Relaxed structures from a DFT study of ring-C6 adsorbed on Al-terminated Al3Ta(110)

They can include metastable forms and reference structures, such as a clean host or a free molecule. Learned potentials proposed many of the starting structures, and made any amorphous part.

A slab (Al66C6Ta18), relaxed in rev-vdW-DF2 with the first 48 atoms held:
90
Lattice="10.8783 0 0 -2.7196 12.8247 0 0 0 22.5" pbc="T T F"
Al 1.36 2.138 6
Al 4.079 2.138 6
Al 6.799 2.138 6
Al 9.518 2.138 6
Al -1.36 6.412 6
Al 1.36 6.412 6
Al 4.079 6.412 6
Al 6.799 6.412 6
Al -1.36 10.687 6
Al 1.36 10.687 6
Al 4.079 10.687 6
Al 6.799 10.687 6
Al 0 0 7.36
Ta 2.72 0 7.36
Al 5.439 0 7.36
Ta 8.159 0 7.36
Ta 0 4.275 7.36
Al 2.72 4.275 7.36
Ta 5.439 4.275 7.36
Al 8.159 4.275 7.36
Al 0 8.55 7.36
Ta 2.72 8.55 7.36
Al 5.439 8.55 7.36
Ta 8.159 8.55 7.36
Al 1.36 2.138 8.72
Al 4.079 2.138 8.72
Al 6.799 2.138 8.72
Al 9.518 2.138 8.72
Al -1.36 6.412 8.72
Al 1.36 6.412 8.72
Al 4.079 6.412 8.72
Al 6.799 6.412 8.72
Al -1.36 10.687 8.72
Al 1.36 10.687 8.72
Al 4.079 10.687 8.72
Al 6.799 10.687 8.72
Ta 0 0 10.079
Al 2.72 0 10.079
Ta 5.439 0 10.079
Al 8.159 0 10.079
Al 0 4.275 10.079
Ta 2.72 4.275 10.079
Al 5.439 4.275 10.079
Ta 8.159 4.275 10.079
Ta 0 8.55 10.079
Al 2.72 8.55 10.079
Ta 5.439 8.55 10.079
Al 8.159 8.55 10.079
Al 1.353 2.141 11.375
Al 4.08 2.138 11.375
Al 6.806 2.134 11.375
Al 9.519 2.138 11.372
Al -1.351 6.41 11.391
Al 6.79 6.411 11.394
Al -1.351 10.689 11.394
Al 6.79 10.689 11.391
Al 1.36 6.435 11.544
Al 4.079 6.435 11.543
Al 1.36 10.665 11.543
Al 4.079 10.665 11.544
Ta 2.688 0.068 12.724
Ta 8.191 0.066 12.72
Ta -0.032 4.21 12.72
Ta 5.472 4.207 12.724
Ta 8.159 8.55 12.795
Al 0 0.034 12.938
Al 5.44 0.057 12.855
Al 2.72 4.218 12.855
Al 8.159 4.241 12.938
Ta 2.72 8.55 13.023
Al -0.093 8.547 13.377
Al 5.533 8.553 13.377
Al 1.351 2.142 14.014
Al 4.08 2.138 14.015
Al 6.809 2.134 14.014
Al 9.519 2.138 14.009
Al 6.885 6.326 14.015
Al 9.435 6.324 14.016
Al -1.445 10.774 14.015
Al 6.883 10.775 14.016
Al 1.096 5.793 14.37
Al 4.344 5.799 14.364
Al 1.095 11.301 14.364
Al 4.344 11.307 14.37
C 1.26 8.547 14.881
C 4.18 8.553 14.881
C 2.009 7.337 15.025
C 3.434 7.341 15.025
C 2.006 9.759 15.025
C 3.431 9.763 15.026

A slab (Al66C6Ta18), relaxed in rev-vdW-DF2 with the first 48 atoms held:
90
Lattice="10.8783 0 0 -2.7196 12.8247 0 0 0 22.5" pbc="T T F"
Al 1.36 2.138 6
Al 4.079 2.138 6
Al 6.799 2.138 6
Al 9.518 2.138 6
Al -1.36 6.412 6
Al 1.36 6.412 6
Al 4.079 6.412 6
Al 6.799 6.412 6
Al -1.36 10.687 6
Al 1.36 10.687 6
Al 4.079 10.687 6
Al 6.799 10.687 6
Al 0 0 7.36
Ta 2.72 0 7.36
Al 5.439 0 7.36
Ta 8.159 0 7.36
Ta 0 4.275 7.36
Al 2.72 4.275 7.36
Ta 5.439 4.275 7.36
Al 8.159 4.275 7.36
Al 0 8.55 7.36
Ta 2.72 8.55 7.36
Al 5.439 8.55 7.36
Ta 8.159 8.55 7.36
Al 1.36 2.138 8.72
Al 4.079 2.138 8.72
Al 6.799 2.138 8.72
Al 9.518 2.138 8.72
Al -1.36 6.412 8.72
Al 1.36 6.412 8.72
Al 4.079 6.412 8.72
Al 6.799 6.412 8.72
Al -1.36 10.687 8.72
Al 1.36 10.687 8.72
Al 4.079 10.687 8.72
Al 6.799 10.687 8.72
Ta 0 0 10.079
Al 2.72 0 10.079
Ta 5.439 0 10.079
Al 8.159 0 10.079
Al 0 4.275 10.079
Ta 2.72 4.275 10.079
Al 5.439 4.275 10.079
Ta 8.159 4.275 10.079
Ta 0 8.55 10.079
Al 2.72 8.55 10.079
Ta 5.439 8.55 10.079
Al 8.159 8.55 10.079
Al 4.055 2.134 11.401
Al 6.771 2.098 11.417
Al 4.055 6.415 11.403
Al 6.776 6.45 11.417
Al -1.354 10.702 11.41
Al 1.369 10.702 11.424
Al 4.07 10.659 11.403
Al 6.785 10.689 11.393
Al 9.489 2.097 11.521
Al 1.324 2.163 11.49
Al 1.322 6.389 11.492
Al 9.496 6.458 11.526
Ta 5.389 4.269 12.714
Al 7.992 4.277 12.725
Ta 2.718 0.032 12.82
Ta 2.712 8.511 12.818
Al 0.029 8.609 12.845
Ta 8.127 8.62 12.773
Al -2.693 12.799 12.829
Ta 5.396 12.765 12.76
Al 2.708 4.274 12.87
Ta -0.192 4.272 13.035
Al 5.423 8.54 13.016
Al 2.704 12.808 13.014
Al 4.212 2.166 14.031
Al 4.204 6.369 14.038
Al 4.029 10.659 14.047
Al 6.765 10.694 14.049
Al 6.994 2.286 14.057
Al 6.982 6.257 14.063
Al -1.36 10.724 14.086
Al 1.341 10.679 14.094
Al 1.573 2.115 14.268
Al 1.56 6.425 14.274
C 8.881 3.534 14.555
C 8.885 4.991 14.558
Al -1.481 7.415 14.622
Al 9.386 1.091 14.652
C 10.106 2.88 14.946
C -0.767 5.641 14.951
C 0.495 3.53 15.151
C 0.499 4.99 15.155

A slab (Al66C6Ta18), relaxed in rev-vdW-DF2 with the first 48 atoms held:
90
Lattice="10.8783 0 0 -2.7196 12.8247 0 0 0 22.5" pbc="T T F"
Al 1.36 2.138 6
Al 4.079 2.138 6
Al 6.799 2.138 6
Al 9.518 2.138 6
Al -1.36 6.412 6
Al 1.36 6.412 6
Al 4.079 6.412 6
Al 6.799 6.412 6
Al -1.36 10.687 6
Al 1.36 10.687 6
Al 4.079 10.687 6
Al 6.799 10.687 6
Al 0 0 7.36
Ta 2.72 0 7.36
Al 5.439 0 7.36
Ta 8.159 0 7.36
Ta 0 4.275 7.36
Al 2.72 4.275 7.36
Ta 5.439 4.275 7.36
Al 8.159 4.275 7.36
Al 0 8.55 7.36
Ta 2.72 8.55 7.36
Al 5.439 8.55 7.36
Ta 8.159 8.55 7.36
Al 1.36 2.138 8.72
Al 4.079 2.138 8.72
Al 6.799 2.138 8.72
Al 9.518 2.138 8.72
Al -1.36 6.412 8.72
Al 1.36 6.412 8.72
Al 4.079 6.412 8.72
Al 6.799 6.412 8.72
Al -1.36 10.687 8.72
Al 1.36 10.687 8.72
Al 4.079 10.687 8.72
Al 6.799 10.687 8.72
Ta 0 0 10.079
Al 2.72 0 10.079
Ta 5.439 0 10.079
Al 8.159 0 10.079
Al 0 4.275 10.079
Ta 2.72 4.275 10.079
Al 5.439 4.275 10.079
Ta 8.159 4.275 10.079
Ta 0 8.55 10.079
Al 2.72 8.55 10.079
Ta 5.439 8.55 10.079
Al 8.159 8.55 10.079
Al 1.351 2.139 11.413
Al 4.083 2.148 11.45
Al 1.352 6.414 11.411
Al 4.081 6.4 11.45
Al -1.346 10.713 11.402
Al 1.359 10.678 11.419
Al 4.074 10.674 11.406
Al 6.808 10.679 11.388
Al 6.784 2.131 11.539
Al 9.504 2.127 11.493
Al 6.79 6.414 11.531
Al 9.51 6.425 11.487
Ta -0.009 4.282 12.703
Ta 5.334 4.275 12.7
Ta 2.734 0.031 12.819
Ta 2.728 8.527 12.824
Ta 8.211 8.609 12.774
Ta 5.481 12.748 12.787
Al 5.425 0.036 12.896
Al 2.661 4.277 12.898
Al 8.132 4.271 12.884
Al 5.43 8.483 12.879
Al 0.028 8.518 13.049
Al 0.029 0.064 13.053
Al -1.286 10.72 14.034
Al 4.099 10.655 14.044
Al 6.866 10.68 14.012
Al 1.331 2.211 14.076
Al 1.324 6.355 14.068
Al 1.397 10.694 14.069
Al 4.042 2.286 14.165
Al 4.029 6.263 14.169
Al 9.489 2.394 14.287
Al 9.48 6.174 14.268
Al 7.072 1.097 14.728
Al 7.091 7.486 14.751
C 5.464 3.566 15.006
C 5.462 5.008 15.007
C 7.976 3.562 15.24
C 7.975 5.011 15.232
C 6.705 2.914 15.29
C 6.704 5.66 15.285
